Relaxed point defects in AgCd2AlSe4 (I-42m)

Each is one defect in a periodic cell, named by the atoms that it adds and removes. Nearby atoms may have rearranged, and its site needn't be the most stable one. Unless it was free, the lattice is the bulk crystal's, which may come from another functional.

One Ag vacancy (Ag7Al8Cd16Se32), relaxed in r2SCAN+rVV10:
63
Lattice="-12.1002 0 0 0 -12.1002 0 18.1503 18.1503 11.49" pbc="T T T"
Al -3.002 -9.098 0.05
Ag -6.05 -6.05 0
Ag 0 -6.05 0
Al -9.098 -3.002 0.05
Ag -6.05 0 0
Se 1.531 -1.531 1.18
Se -1.531 1.531 1.18
Se 1.633 -7.674 1.329
Se -1.633 -4.427 1.329
Se -4.427 -1.633 1.329
Se -7.674 1.633 1.329
Se -4.428 -7.672 1.352
Se -7.672 -4.428 1.352
Cd 0.053 -2.966 2.786
Cd 2.966 -0.053 2.786
Cd -2.966 0.053 2.786
Cd -0.053 2.966 2.786
Cd 3.016 -6.052 2.886
Cd -3.016 -6.049 2.886
Cd -6.049 -3.016 2.886
Cd -6.052 3.016 2.886
Se -4.647 -4.647 4.428
Se 1.38 -4.627 4.395
Se -1.406 -1.406 4.378
Se 4.627 -1.38 4.395
Se -4.627 1.38 4.395
Se 1.406 1.406 4.378
Se -1.38 4.627 4.395
Se 4.647 4.647 4.428
Al 0 0 5.712
Al 6.05 0 5.745
Ag 9.06 3.041 5.737
Al 0 6.05 5.745
Ag 3.041 9.06 5.737
Ag -3.009 -3.009 5.753
Ag 3.009 3.009 5.753
Al 6.05 6.05 5.778
Se 4.67 1.423 7.095
Se 10.697 1.403 7.062
Se 7.456 4.644 7.112
Se 1.423 4.67 7.095
Se 10.677 7.43 7.095
Se 4.644 7.456 7.112
Se 1.403 10.697 7.062
Se 7.43 10.677 7.095
Cd 12.099 3.034 8.604
Cd 12.102 9.066 8.604
Cd 3.034 12.099 8.604
Cd 9.066 12.102 8.604
Cd 5.997 3.084 8.704
Cd 3.084 5.997 8.704
Cd 9.016 6.103 8.704
Cd 6.103 9.016 8.704
Se 10.478 10.478 10.138
Se 13.722 13.722 10.138
Se 10.477 4.418 10.161
Se 13.724 7.683 10.161
Se 4.418 10.477 10.161
Se 7.683 13.724 10.161
Se 4.519 4.519 10.31
Se 7.581 7.581 10.31
Al 9.052 9.052 11.44
Al 15.149 15.149 11.44
